Relaxed surfaces of Pd2CuGa (I4/mmm)

Miller indices refer to the conventional cell with roughly a = 4.0 Å, c = 6.8 Å. A slab's termination, or an adsorbate's site, needn't be the most stable one. Unless it was free, the lattice is the bulk crystal's, which may come from another functional.

A (112) slab (7 Cu, 7 Ga and 14 Pd atoms), relaxed in r2SCAN:
28
Lattice="4.4247 0 0 0 5.683 0 0 0 27.3488" pbc="T T F"
Cu 0.248 0 7.055
Ga 0.234 2.842 7.083
Pd 2.466 1.428 7.256
Pd 2.466 4.255 7.256
Pd 0.395 1.413 9.279
Pd 0.395 4.27 9.279
Ga 2.622 0 9.361
Cu 2.609 2.842 9.391
Cu 0.834 0 11.476
Pd 3.046 1.418 11.522
Ga 0.824 2.842 11.452
Pd 3.046 4.265 11.522
Ga 3.375 0 13.674
Pd 1.163 1.427 13.674
Cu 3.375 2.842 13.674
Pd 1.163 4.256 13.674
Pd 3.704 1.418 15.826
Pd 3.704 4.265 15.826
Cu 1.491 0 15.873
Ga 1.501 2.842 15.897
Ga 4.128 0 17.988
Cu 4.141 2.842 17.958
Pd 1.93 1.413 18.07
Pd 1.93 4.27 18.07
Pd 4.284 1.428 20.093
Pd 4.284 4.255 20.093
Cu 2.078 0 20.294
Ga 2.091 2.842 20.266

A (100) slab (7 Cu, 7 Ga and 14 Pd atoms), relaxed in r2SCAN:
28
Lattice="4.0185 0 0 0 6.7834 0 0 0 26.3355" pbc="T T F"
Ga 0 3.392 7.143
Cu 0 0 7.168
Pd 2.009 1.797 7.192
Pd 2.009 4.986 7.192
Ga 2.009 0 9.07
Pd 0 1.67 9.168
Cu 2.009 3.392 9.2
Pd 0 5.114 9.168
Cu 0 0 11.189
Pd 2.009 1.677 11.157
Ga 0 3.392 11.15
Pd 2.009 5.106 11.157
Ga 2.009 0 13.168
Pd 0 1.713 13.168
Cu 2.009 3.392 13.168
Pd 0 5.071 13.168
Cu 0 0 15.147
Pd 2.009 1.677 15.178
Ga 0 3.392 15.185
Pd 2.009 5.106 15.178
Cu 2.009 3.392 17.135
Pd 0 1.67 17.168
Pd 0 5.114 17.168
Ga 2.009 0 17.265
Pd 2.009 1.797 19.144
Pd 2.009 4.986 19.144
Cu 0 0 19.167
Ga 0 3.392 19.193

A (213) slab (16 Cu, 16 Ga and 32 Pd atoms), relaxed in r2SCAN:
64
Lattice="4.4247 0 0 -0.7751 17.5968 0 0 0 25.5351" pbc="T T F"
Cu 0.177 0.06 7.323
Pd 2.392 1.373 7.625
Pd -0.116 10.229 7.694
Ga 2.062 11.572 7.844
Ga 0.15 2.776 7.878
Pd 2.376 4.105 8.263
Pd -0.153 12.922 8.337
Cu 2.042 14.298 8.435
Cu 0.148 5.475 8.507
Pd 2.36 6.829 8.94
Pd -0.175 15.657 8.963
Ga 0.092 8.173 9.145
Ga 1.988 16.969 9.109
Pd 2.219 9.588 9.514
Pd 0.508 0.815 9.699
Cu 2.705 2.223 9.984
Cu 0.009 10.969 10.059
Pd 2.207 12.393 10.288
Pd 0.476 3.589 10.354
Ga 2.684 4.976 10.641
Ga 0.001 13.752 10.715
Pd 2.188 15.145 10.942
Pd 0.452 6.346 11.016
Cu 2.673 7.753 11.323
Cu -0.026 16.494 11.44
Pd 2.948 0.283 11.656
Pd 0.458 9.066 11.746
Ga 2.642 10.468 12.002
Ga 0.754 1.67 12.116
Pd 2.947 3.073 12.399
Pd 0.437 11.824 12.463
Cu 2.643 13.226 12.725
Cu 0.732 4.428 12.81
Pd 2.938 5.83 13.072
Pd 0.428 14.581 13.136
Ga 2.621 15.984 13.419
Ga 0.733 7.186 13.533
Pd 2.917 8.588 13.79
Pd 0.427 17.371 13.879
Cu 3.401 1.16 14.096
Cu 0.702 9.901 14.212
Pd 2.923 11.308 14.52
Pd 1.186 2.508 14.593
Ga 3.374 3.902 14.82
Ga 0.691 12.678 14.894
Pd 1.168 5.261 15.247
Pd 2.899 14.065 15.181
Cu 3.366 6.685 15.476
Cu 0.67 15.431 15.551
Pd 2.867 16.839 15.836
Pd 1.156 8.065 16.021
Ga 1.387 0.684 16.426
Ga 3.283 9.481 16.391
Pd 3.55 1.997 16.572
Pd 1.015 10.824 16.595
Cu 3.227 12.178 17.028
Cu 1.332 3.356 17.1
Pd 3.528 4.732 17.198
Pd 0.999 13.549 17.272
Ga 1.313 6.082 17.692
Ga 3.224 14.878 17.657
Pd 3.491 7.425 17.841
Pd 0.983 16.281 17.91
Cu 3.198 17.594 18.212

A (101) slab (5 Cu, 5 Ga and 10 Pd atoms), relaxed in r2SCAN with the first 10 atoms held:
20
Lattice="4.0185 0 0 -2.0093 3.9422 0 0 0 30.7025" pbc="T T F"
Pd 0 3.353 11.462
Ga 0 0.87 12.326
Pd 2.009 2.329 13.19
Cu 0 3.788 14.055
Pd 0 1.305 14.919
Ga 2.009 2.764 15.783
Pd 2.009 0.281 16.648
Cu 0 1.74 17.512
Pd 2.009 3.199 18.376
Ga 2.009 0.716 19.241
Cu 0 0.066 7.277
Pd 2.009 1.548 8.066
Ga 0 2.963 8.786
Pd 0 0.456 9.759
Cu 2.009 1.909 10.622
Pd 0 2.16 20.088
Cu 2.009 3.613 20.922
Pd 2.009 1.14 21.87
Ga 0 2.475 22.769
Pd 2.009 3.857 23.394
